Relaxed structures: YCu4Ga

In YCu4Ga, every Cu atom was replaced by Zn, Ag or Au. Each began in the structure of YCu4Ga, and the atoms and the lattice relaxed within its symmetry.

YCu4Ga (Cmmm), relaxed in PBEsol (VASP):
{"group": "Cmmm", "cell": {"a": 5.004, "b": 8.647, "c": 4.089}, "sites": [["Cu", "4f", 0.25, 0.25, 0.5], ["Cu", "4i", 0, 0.3306, 0], ["Ga", "2c", 0, 0.5, 0.5], ["Y", "2a", 0, 0, 0]]}

YCu4Ga (Cmmm), relaxed in rMS-RPBEl (VASP):
{"group": "Cmmm", "cell": {"a": 5.059, "b": 8.7, "c": 4.119}, "sites": [["Cu", "4f", 0.25, 0.25, 0.5], ["Cu", "4i", 0, 0.3311, 0], ["Ga", "2c", 0, 0.5, 0.5], ["Y", "2a", 0, 0, 0]]}

YZn4Ga (Cmmm), relaxed in rMS-RPBEl (VASP):
{"group": "Cmmm", "cell": {"a": 5.254, "b": 9.439, "c": 4.151}, "sites": [["Ga", "2c", 0, 0.5, 0.5], ["Y", "2a", 0, 0, 0], ["Zn", "4f", 0.25, 0.25, 0.5], ["Zn", "4i", 0, 0.3243, 0]]}

YAg4Ga (Cmmm), unstable to distortion according to a learned potential, relaxed in rMS-RPBEl (VASP):
{"group": "Cmmm", "cell": {"a": 5.593, "b": 9.132, "c": 4.604}, "sites": [["Ag", "4f", 0.25, 0.25, 0.5], ["Ag", "4i", 0, 0.3399, 0], ["Ga", "2c", 0, 0.5, 0.5], ["Y", "2a", 0, 0, 0]]}

YAu4Ga (Cmmm), unstable to distortion according to a learned potential, relaxed in r2SCAN (VASP):
{"group": "Cmmm", "cell": {"a": 5.646, "b": 8.933, "c": 4.654}, "sites": [["Au", "4f", 0.25, 0.25, 0.5], ["Au", "4i", 0, 0.3404, 0], ["Ga", "2c", 0, 0.5, 0.5], ["Y", "2a", 0, 0, 0]]}

YAu4Ga (Cmmm), unstable to distortion according to a learned potential, relaxed in rMS-RPBEl (VASP):
{"group": "Cmmm", "cell": {"a": 5.654, "b": 8.967, "c": 4.585}, "sites": [["Au", "4f", 0.25, 0.25, 0.5], ["Au", "4i", 0, 0.3409, 0], ["Ga", "2c", 0, 0.5, 0.5], ["Y", "2a", 0, 0, 0]]}

YAu4Ga (Cmmm), held on the lattice of YCu4Ga, relaxed in PBEsol (VASP):
{"group": "Cmmm", "cell": {"a": 5.006, "b": 8.647, "c": 4.089}, "sites": [["Au", "4f", 0.25, 0.25, 0.5], ["Au", "4i", 0, 0.3457, 0], ["Ga", "2c", 0, 0.5, 0.5], ["Y", "2a", 0, 0, 0]]}

YAu4Ga (Cmmm), held on the lattice of YCu4Ga, relaxed in rMS-RPBEl (VASP):
{"group": "Cmmm", "cell": {"a": 5.059, "b": 8.7, "c": 4.119}, "sites": [["Au", "4f", 0.25, 0.25, 0.5], ["Au", "4i", 0, 0.3456, 0], ["Ga", "2c", 0, 0.5, 0.5], ["Y", "2a", 0, 0, 0]]}
